Relaxed structures: amorphous Si73B27 oxynitride with 49% N

A learned potential made each cell by melting and quenching, and DFT then relaxed it at 0 K.

A cell of the glass, with its volume free (B10N28O29Si28), relaxed in r2SCAN+rVV10:
95
Lattice="10.2853 0 0 0 10.2853 0 0 0 10.2853" pbc="T T T"
Si 1.108 1.477 0.013
Si 10.055 4.079 0.287
N 0.934 5.481 0.343
O 1.936 2.946 0.545
Si 5.335 4.41 0.749
N 6.461 5.781 0.729
O 5.424 0.929 0.756
Si 8.191 5.593 0.81
N 4.246 7.666 0.837
Si 0.471 9.635 1.089
N 9.101 7.076 1.159
N 1.501 8.25 1.284
Si 0.519 6.792 1.408
O 1.35 0.694 1.465
Si 5.724 7.16 1.511
O 6.792 8.417 1.521
O 6.142 3.315 1.601
O 4.108 4.998 1.635
N 9.145 4.41 1.768
Si 3.162 8.51 1.912
Si 8.305 8.257 2.101
N 9.412 9.566 2.199
Si 4.881 0.936 2.28
O 4.013 9.848 2.321
O 3.725 2.107 2.403
B 8.893 3.786 3.009
Si 6.293 3.185 3.21
Si 4.341 5.312 3.225
N 5.443 6.668 3.166
O 0.537 6.706 3.288
O 2.942 7.988 3.443
N 6.099 1.479 3.498
B 3.045 2.189 3.573
O 7.646 3.969 3.601
O 9.726 2.938 3.659
N 8.053 7.536 3.684
B 0.632 2.325 3.85
Si 9.729 10.137 3.819
N 1.89 3.034 3.871
O 5.084 4.035 3.893
N 2.832 5.411 3.939
O 0.605 0.955 4.001
Si 2.087 6.893 4.208
O 8.31 0.249 4.415
Si 6.545 7.076 4.399
B 1.99 4.349 4.486
Si 9.585 7.357 4.452
O 3.486 1.327 4.568
O 10.235 8.835 4.635
Si 7.031 1.064 4.915
O 7.578 2.361 5.707
N 1.293 4.648 5.734
O 1.696 7.086 5.731
N 9.599 6.404 5.779
B 3.578 1.586 5.882
N 6.073 7.086 5.902
O 6.333 0.175 6.083
B 0.776 6 6.252
N 3.563 3.016 6.362
B 4.795 3.597 6.496
N 6.006 3.958 6.617
B 7.225 3.27 6.691
N 3.423 0.52 6.839
O 1.152 2.241 6.885
Si 1.997 3.649 6.88
O 0.774 10.049 7.311
Si 1.856 0.909 7.442
Si 9.272 6.772 7.436
Si 6.411 7.126 7.533
Si 6.862 10.266 7.637
N 0.463 6.018 7.777
N 8.078 3.455 7.861
N 7.756 6.113 7.922
N 8.451 0.593 8.049
O 9.316 8.304 7.981
O 6.743 8.696 7.957
Si 9.784 9.792 8.314
Si 4.053 0.381 8.445
N 2.278 4.24 8.465
B 8.118 4.778 8.453
N 5.693 0.839 8.637
O 5.152 6.86 8.581
Si 8.548 2.137 8.912
Si 1.557 5.728 9.006
O 3.776 9.191 8.987
N 2.616 1.399 9.069
O 2.621 6.916 9.089
Si 3.998 7.642 9.401
Si 2.961 3.155 9.586
N 8.754 4.827 9.72
N 10.049 2.506 9.803
O 4.53 3.593 9.849
N 0.207 10.167 9.806
B 6.192 1.253 9.959
O 7.388 1.89 10.077

A cell of the glass, with its volume free (B11N29O29Si28), relaxed in r2SCAN+rVV10:
97
Lattice="10.5517 0 0 0 10.5517 0 0 0 10.5517" pbc="T T T"
O 9.166 2.525 0.1
Si 4.261 6.9 0.121
N 9.978 6.893 0.172
O 2.316 0.048 0.413
N 6.616 2.245 0.527
N 3.724 5.364 0.645
B 8.072 2.224 0.937
O 3.844 8.241 0.939
Si 4.933 9.451 1.063
N 8.818 9.167 1.333
B 2.96 0.509 1.555
N 4.378 0.35 1.742
O 4.261 3.004 1.721
N 6.342 4.709 1.727
Si 5.35 1.807 1.757
Si 4.688 4.572 1.776
Si 9.797 6.564 1.844
B 7.162 5.665 1.902
O 6.076 8.829 2.021
O 10.219 5.043 2.148
N 8.039 6.689 2.112
N 8.325 1.961 2.331
Si 7.563 8.368 2.272
O 2.244 1.289 2.36
O 10.542 7.738 2.756
Si 9.722 9.185 2.855
N 10.356 0.179 3.13
B 9.174 1.16 3.233
O 4.254 5.297 3.169
O 0.057 2.601 3.283
Si 1.065 1.325 3.409
N 5.888 1.717 3.416
O 1.748 4.287 3.415
Si 0.14 4.207 3.465
Si 7.439 2.379 3.788
N 8.233 8.839 3.751
Si 3.058 4.868 4.125
B 5.293 0.829 4.293
N 8.515 1.242 4.519
N 7.122 3.911 4.542
O 1.962 1.517 4.728
O 9.713 4.701 4.653
O 2.435 6.138 4.86
N 3.79 3.672 5.146
N 4.83 0.094 5.228
Si 5.545 3.96 5.402
Si 8.276 4.998 5.392
O 8.138 6.66 5.405
Si 7.817 8.304 5.354
O 5.62 5.559 5.67
Si 2.582 2.601 5.766
Si 8.965 0.482 5.98
N 6.206 8.42 6.005
O 0.014 0.633 6.235
B 2.63 6.399 6.169
O 8.693 9.433 6.166
N 1.053 3.333 6.426
O 5.8 2.843 6.529
Si 5.436 6.947 6.485
N 3.748 7.166 6.557
Si 5.288 9.853 6.63
O 8.244 4.478 6.94
O 8.159 1.398 7.018
Si 0.826 1.717 7.109
N 1.588 5.987 7.13
N 2.626 1.597 7.181
Si 6.746 1.956 7.532
Si 1.343 4.415 7.743
N 5.811 0.566 7.797
B 0.932 7.081 7.798
O 6.07 6.577 7.925
N 4.146 9.344 7.904
Si 3.283 7.889 8.028
O 1.656 8.221 8.053
O 10.199 6.893 8.187
B 3.079 2.338 8.35
B 7.793 4.351 8.262
O 10.544 1.755 8.489
N 2.845 3.799 8.508
N 7.169 3.138 8.728
Si 4.623 0.1 8.923
N 0.147 4.379 9.095
N 8.06 5.46 9.212
N 3.579 6.604 9.152
Si 6.993 6.867 9.224
Si 9.73 5.82 9.333
N 7.856 8.292 9.318
N 3.519 1.422 9.417
Si 3.788 4.824 9.537
O 5.147 3.871 9.719
Si 10.518 2.754 9.779
B 6.287 3.125 9.905
B 2.342 1.252 10.244
O 5.4 9.935 10.164
O 1.363 2.214 10.472
O 5.897 6.929 10.477
Si 8.978 8.282 10.451

A cell of the glass, with its volume free (B11N31O32Si31), relaxed in r2SCAN+rVV10:
105
Lattice="11.1755 0 0 0 11.1755 0 0 0 11.1755" pbc="T T T"
B 7.085 3.777 0.089
O 8.531 7.335 0.241
O 7.915 4.857 0.257
O 6.706 9.268 0.329
N 9.887 0.961 0.547
N 7.561 2.475 0.522
O 10.575 5.647 0.715
O 5.264 5.652 0.911
B 10.753 0.152 1.019
N 5.715 0.616 1.149
Si 7.576 8.221 1.164
B 6.801 1.58 1.434
N 0.48 10.449 1.521
O 2.89 0.301 1.56
B 1.97 10.451 1.637
N 2.031 5.952 1.896
Si 0.405 5.978 1.969
O 8.616 9.19 1.997
O 6.691 7.357 2.198
N 2.228 9.156 2.179
Si 4.393 0.271 2.251
Si 5.389 6.374 2.336
Si 0.563 9.05 2.637
N 10.928 7.557 2.658
O 7.141 1.698 2.77
O 4.683 9.916 2.782
N 4.045 7.199 2.859
B 2.74 6.39 2.984
Si 3.573 8.778 3.166
B 8.494 9.698 3.179
O 10.87 5.176 3.258
O 5.624 5.091 3.355
N 4.544 1.336 3.56
Si 10.292 6.554 3.89
Si 6.197 1.571 4.076
O 8.669 6.301 4.137
O 0.402 9.66 4.149
N 8.465 10.202 4.336
O 2.811 3.329 4.427
N 2.342 6.308 4.456
N 2.053 0.669 4.848
Si 3.36 1.78 4.755
N 2.878 8.871 4.763
Si 5.513 4.527 4.852
N 6.091 2.968 5.05
Si 1.683 10.112 5.087
Si 2.633 4.787 5.21
O 9.161 3.895 5.27
B 2.36 7.558 5.293
Si 8.477 5.349 5.422
N 6.593 0.615 5.485
O 10.631 6.744 5.465
O 6.783 5.302 5.634
Si 7.528 10.37 5.682
O 10.752 1.788 5.755
N 4.221 4.982 5.864
O 6.601 9.054 5.987
Si 0.945 0.997 6.168
N 4.143 1.748 6.345
Si 5.853 1.887 6.416
Si 9.704 2.846 6.408
O 1.55 4.529 6.389
O 0.855 10.554 6.496
N 1.746 7.706 6.579
Si 0.164 7.576 6.662
O 8.445 2.046 6.999
O 8.514 10.378 7.002
B 7.003 5.246 7.127
N 8.36 5.674 7.109
O 5.292 7.149 7.086
N 1.627 1.975 7.416
Si 4.585 5.739 7.352
Si 6.213 8.42 7.432
Si 1.009 3.574 7.567
N 10.486 3.655 7.672
N 10.1 7.961 7.709
Si 3.289 1.792 7.817
N 5.957 4.846 7.976
N 6.378 2.177 8.073
Si 8.992 9.28 8.124
O 5.109 9.425 8.077
B 7.806 1.87 8.196
Si 8.914 6.804 8.252
N 7.685 8.079 8.335
O 3.381 5.763 8.415
O 3.587 0.399 8.609
N 3.794 3.165 8.737
Si 5.512 3.429 8.925
N 1.18 4.291 9.149
Si 4.688 10.538 9.132
Si 10.573 4.334 9.266
B 9.108 0.155 9.42
N 8.584 1.424 9.355
Si 2.855 4.519 9.37
N 9.595 5.776 9.476
N 9.522 10.103 9.457
O 6.142 11.165 9.669
O 9.981 3.377 10.448
N 5.788 3.867 10.572
O 4.322 9.996 10.654
O 3.483 4.789 10.823
Si 9.051 2.112 10.915
Si 9.158 5.87 11.135
B 4.808 4.78 11.168
Si 5.811 10.551 11.154

A cell of the glass, with its volume free (B11N29O31Si29), relaxed in r2SCAN+rVV10:
100
Lattice="11.0771 0 0 0 11.0771 0 0 0 11.0771" pbc="T T T"
N 8.834 5.103 0.056
Si 7.155 10.852 0.074
O 0.651 9.97 0.281
N 10.02 7.661 0.399
Si 3.178 7.399 0.548
B 1.613 10.958 0.459
O 1.598 7.452 0.602
O 1.613 3.556 0.717
N 7.658 1.142 0.815
N 10.187 2.604 0.786
Si 0.372 8.47 0.883
O 1.322 1.007 1.215
O 3.881 8.667 1.245
N 3.911 6.031 1.261
Si 9.362 6.232 1.298
Si 9.127 1.42 1.421
Si 0.717 2.484 1.545
O 8.166 6.912 2.197
B 4.902 8.785 2.156
N 10.139 5.232 2.476
O 0.463 8.66 2.481
N 5.671 7.667 2.615
N 9.849 0.717 2.736
Si 4.748 6.189 2.732
O 5.035 10.042 2.693
O 2.624 10.221 2.884
B 3.92 10.706 3.12
N 0.922 3.113 3.173
N 5.501 4.731 3.19
Si 7.197 7.52 3.35
Si 0.455 4.852 3.415
O 1.558 5.988 3.362
B 10.548 0.01 3.553
Si 1.486 9.296 3.557
B 9.412 4.812 3.726
O 4.096 0.773 3.829
O 8.192 4.211 3.819
O 7.696 8.949 4.032
B 2.46 6.74 4.095
N 3.804 6.249 4.196
Si 2.008 2.685 4.426
Si 6.751 4.754 4.357
N 0.273 10.331 4.385
Si 4.321 4.603 4.567
N 2.063 8.05 4.573
N 7.111 6.432 4.718
N 10.434 4.867 4.776
N 2.971 3.803 4.991
O 9.913 8.089 5.064
O 2.045 1.302 5.203
Si 3.583 0.544 5.403
Si 8.454 8.735 5.449
N 5.701 4.015 5.547
Si 10.786 9.366 5.664
N 3.274 10.102 5.857
B 6.741 6.956 6.041
Si 2.479 8.744 6.153
N 4.778 1.263 6.385
N 9.273 9.995 6.447
Si 10.337 4.89 6.461
O 7.54 7.996 6.531
Si 5.573 2.794 6.737
N 5.645 6.578 6.806
N 0.82 8.853 6.799
O 8.849 4.418 6.896
B 4.512 7.134 6.948
O 0.383 3.859 7.126
N 3.256 7.605 7.239
O 7.106 2.591 7.364
N 10.863 6.175 7.578
B 9.422 9.54 7.718
B 4.42 1.279 7.806
Si 0.151 7.806 7.998
Si 8.05 3.671 8.103
N 4.603 2.671 8.186
Si 0.746 4.893 8.353
O 2.281 5.413 8.445
O 4.115 0.267 8.688
Si 2.715 6.959 8.749
N 9.922 8.796 8.716
O 7.182 4.792 8.896
O 1.324 7.731 9.115
O 9.032 3.082 9.283
O 2.347 3.112 9.584
O 8.143 7.161 9.569
Si 3.98 3.049 9.679
N 0.267 4.293 9.903
N 3.783 7.035 10.048
Si 7.599 5.757 10.12
O 4.597 4.402 10.193
Si 8.986 8.384 10.222
Si 4.202 0.333 10.329
B 1.443 3.654 10.442
Si 9.812 3.779 10.567
N 8.134 9.699 10.644
O 4.318 1.885 10.76
O 5.567 10.682 10.834
Si 4.738 5.815 10.854
O 2.826 10.79 10.921
O 6.303 6.115 11.012
